Relaxed crystal structures

Hf3Te4S2 (P3m1), relaxed in r2SCAN+rVV10:
{"group": "P3m1", "cell": {"a": 3.85, "c": 19.554}, "sites": [["Hf", "1a", 0, 0, 0], ["Hf", "1a", 0, 0, 0.3198], ["Hf", "1a", 0, 0, 0.6765], ["Te", "1b", "1/3", "2/3", 0.2277], ["Te", "1b", "1/3", "2/3", 0.5819], ["Te", "1b", "1/3", "2/3", 0.9054], ["Te", "1c", "2/3", "1/3", 0.4117], ["S", "1c", "2/3", "1/3", 0.0646], ["S", "1c", "2/3", "1/3", 0.7411]]}

HfW2 (Fd-3m), relaxed in r2SCAN+rVV10:
{"group": "Fd-3m", "origin": 2, "cell": {"a": 7.567}, "sites": [["Hf", "8a", 0.125, 0.125, 0.125], ["W", "16d", 0.5, 0.5, 0.5]]}

HfWS (P4/nmm), relaxed in r2SCAN+rVV10:
{"group": "P4/nmm", "origin": 2, "cell": {"a": 3.36, "c": 9.211}, "sites": [["Hf", "2c", 0.25, 0.25, 0.7626], ["W", "2c", 0.25, 0.25, 0.4246], ["S", "2c", 0.25, 0.25, 0.1378]]}

Hf2Nb2S5 (P3m1), relaxed in r2SCAN+rVV10:
{"group": "P3m1", "cell": {"a": 3.323, "c": 16.374}, "sites": [["Nb", "1a", 0, 0, 0.0949], ["Hf", "1a", 0, 0, 0.3027], ["Hf", "1a", 0, 0, 0.5169], ["Nb", "1a", 0, 0, 0.7241], ["S", "1b", "1/3", "2/3", 0.0002], ["S", "1b", "1/3", "2/3", 0.1964], ["S", "1c", "2/3", "1/3", 0.4106], ["S", "1c", "2/3", "1/3", 0.6224], ["S", "1c", "2/3", "1/3", 0.8188]]}

Hf2ZrTe2S4 (P-3m1), relaxed in r2SCAN+rVV10:
{"group": "P-3m1", "cell": {"a": 3.715, "c": 18.752}, "sites": [["Zr", "1a", 0, 0, 0], ["Hf", "2c", 0, 0, 0.3447], ["Te", "2d", "1/3", "2/3", 0.1015], ["S", "2d", "1/3", "2/3", 0.7303], ["S", "2d", "1/3", "2/3", 0.4192]]}

Hf3Te2S4 (P-3m1), relaxed in rev-vdW-DF2:
{"group": "P-3m1", "cell": {"a": 3.689, "c": 18.6}, "sites": [["Hf", "1a", 0, 0, 0], ["Hf", "2c", 0, 0, 0.3446], ["Te", "2d", "1/3", "2/3", 0.102], ["S", "2d", "1/3", "2/3", 0.7326], ["S", "2d", "1/3", "2/3", 0.4208]]}

Hf2TeS3 (P-3m1), relaxed in rev-vdW-DF2:
{"group": "P-3m1", "cell": {"a": 3.672, "c": 24.424}, "sites": [["Hf", "1a", 0, 0, 0], ["Hf", "2c", 0, 0, 0.2626], ["Hf", "1b", 0, 0, 0.5], ["Te", "2d", "1/3", "2/3", 0.0778], ["S", "2d", "1/3", "2/3", 0.7965], ["S", "2d", "1/3", "2/3", 0.3209], ["S", "2d", "1/3", "2/3", 0.5586]]}

Hf3Te2S4 (P-3m1), relaxed in r2SCAN+rVV10:
{"group": "P-3m1", "cell": {"a": 3.718, "c": 18.678}, "sites": [["Hf", "1a", 0, 0, 0], ["Hf", "2c", 0, 0, 0.3447], ["Te", "2d", "1/3", "2/3", 0.0995], ["S", "2d", "1/3", "2/3", 0.7306], ["S", "2d", "1/3", "2/3", 0.4194]]}
